Relaxed structures: Im-3m W(111) on Fm-3m ThO2(111)

3 cells of W(111) on 4 of ThO2(111), with [11-2] along [10-1]; the film is strained by +2.2% and +2.2% in the plane and −1.3% along its normal. The learned potential PET-MAD placed the film on the substrate, for up to three pairs of terminations. DFT then relaxed up to 6 Å on each side of the interface, with the rest of the substrate held and the rest of the film rigid, and the same atoms of each slab alone.

The interface (O48Th24W39), relaxed in r2SCAN+rVV10:
111
Lattice="7.9049 0 0 -3.9524 6.8458 0 0 0 43.2" pbc="T T F"
O 3.948 0.001 6.704
O 7.9 0.001 6.704
O 1.972 3.424 6.704
O 5.924 3.424 6.704
Th 1.973 1.14 7.439
Th 5.926 1.14 7.439
Th -0.003 4.563 7.439
Th 3.95 4.563 7.439
O -0.001 2.284 8.28
O 3.951 2.284 8.28
O -1.977 5.707 8.28
O 1.975 5.707 8.28
O 1.976 1.141 9.79
O 5.929 1.141 9.79
O 0 4.563 9.79
O 3.953 4.563 9.79
Th -0.002 2.282 10.608
Th 3.95 2.282 10.608
Th -1.978 5.705 10.608
Th 1.974 5.705 10.608
O 0 0 11.425
O 3.952 0 11.425
O -1.976 3.423 11.425
O 1.976 3.423 11.425
O 0 2.282 13.038
O 3.952 2.282 13.038
O -1.976 5.705 13.038
O 1.976 5.705 13.038
Th 0 0 13.845
Th 3.952 0 13.845
Th -1.976 3.423 13.845
Th 1.976 3.423 13.845
O 1.976 1.141 14.652
O 5.929 1.141 14.652
O 0 4.564 14.652
O 3.952 4.564 14.652
O 0 0 16.265
O 3.952 0 16.265
O -1.976 3.423 16.265
O 1.976 3.423 16.265
Th 1.976 1.141 17.072
Th 5.929 1.141 17.072
Th 0 4.564 17.072
Th 3.952 4.564 17.072
O 0 2.282 17.879
O 3.952 2.282 17.879
O -1.976 5.705 17.879
O 1.976 5.705 17.879
O 1.976 1.14 19.493
O 5.93 1.139 19.495
O 0 4.565 19.495
O 3.952 4.563 19.495
Th 0 2.274 20.294
Th 3.946 2.287 20.297
Th -1.967 5.707 20.294
Th 1.976 5.703 20.317
O 3.965 0.011 21.125
O -1.975 3.421 21.101
O 1.964 3.426 21.126
O 3.956 6.831 21.122
O 0.03 2.268 22.683
O 3.926 2.265 22.689
O -1.975 5.734 22.682
O 1.974 5.701 22.727
Th 4.016 0.122 23.533
Th -1.971 3.419 23.488
Th 1.841 3.406 23.541
Th -3.875 6.733 23.52
O 6.083 1.198 24.224
O 3.939 4.416 24.222
O -0.131 4.655 24.233
O 1.966 1.128 24.391
W 6.86 1.184 26.111
W 3.556 3.816 26.108
W -0.513 5.363 26.112
W 1.976 1.146 26.601
W -1.958 3.411 27.019
W 1.953 5.72 26.964
W 4.505 1.138 27.678
W 0.722 3.343 27.681
W -3.256 5.798 27.678
W -0.643 1.147 28.683
W 3.29 3.421 28.684
W -0.67 5.72 28.682
W 1.971 1.137 29.529
W -1.971 3.421 29.604
W 1.966 5.708 29.571
W 4.601 1.141 30.42
W 0.664 3.422 30.422
W -3.296 5.716 30.421
W 7.239 1.137 31.339
W 3.287 3.418 31.339
W -0.665 5.7 31.339
W 1.97 1.136 32.252
W 5.923 3.418 32.252
W 1.97 5.7 32.252
W 4.606 1.135 33.144
W 0.654 3.417 33.144
W 4.606 5.699 33.144
W 7.241 1.134 34.057
W 3.289 3.416 34.057
W -0.664 5.698 34.057
W 1.972 1.131 34.994
W 5.924 3.413 34.994
W 1.972 5.695 34.994
W 4.608 1.133 35.774
W 0.656 3.415 35.774
W 4.608 5.697 35.774
W 7.239 1.133 36.521
W 3.286 3.415 36.521
W -0.666 5.697 36.521

The strained slab of Im-3m W(111) alone (W39), relaxed in r2SCAN+rVV10:
39
Lattice="7.9049 0 0 -3.9524 6.8458 0 0 0 24" pbc="T T F"
W -0.642 1.15 6.856
W 3.31 3.432 6.856
W -0.642 5.714 6.856
W 1.992 1.15 7.57
W -1.96 3.432 7.57
W 1.992 5.714 7.57
W 4.629 1.153 8.271
W 0.677 3.435 8.271
W -3.275 5.717 8.271
W -0.64 1.155 9.302
W 3.313 3.437 9.302
W -0.64 5.719 9.302
W 1.991 1.147 10.169
W -1.962 3.429 10.169
W 1.991 5.711 10.169
W 4.625 1.146 11.066
W 0.673 3.428 11.066
W -3.28 5.71 11.066
W -0.649 1.139 11.995
W 3.303 3.421 11.995
W -0.649 5.703 11.995
W 1.987 1.139 12.908
W -1.966 3.421 12.908
W 1.987 5.702 12.908
W 4.623 1.138 13.799
W 0.67 3.42 13.799
W -3.282 5.702 13.799
W -0.647 1.137 14.713
W 3.305 3.419 14.713
W -0.647 5.701 14.713
W 1.988 1.134 15.649
W -1.964 3.416 15.649
W 1.988 5.698 15.649
W 4.625 1.136 16.43
W 0.673 3.418 16.43
W -3.28 5.7 16.43
W -0.649 1.136 17.176
W 3.303 3.417 17.176
W -0.65 5.699 17.176
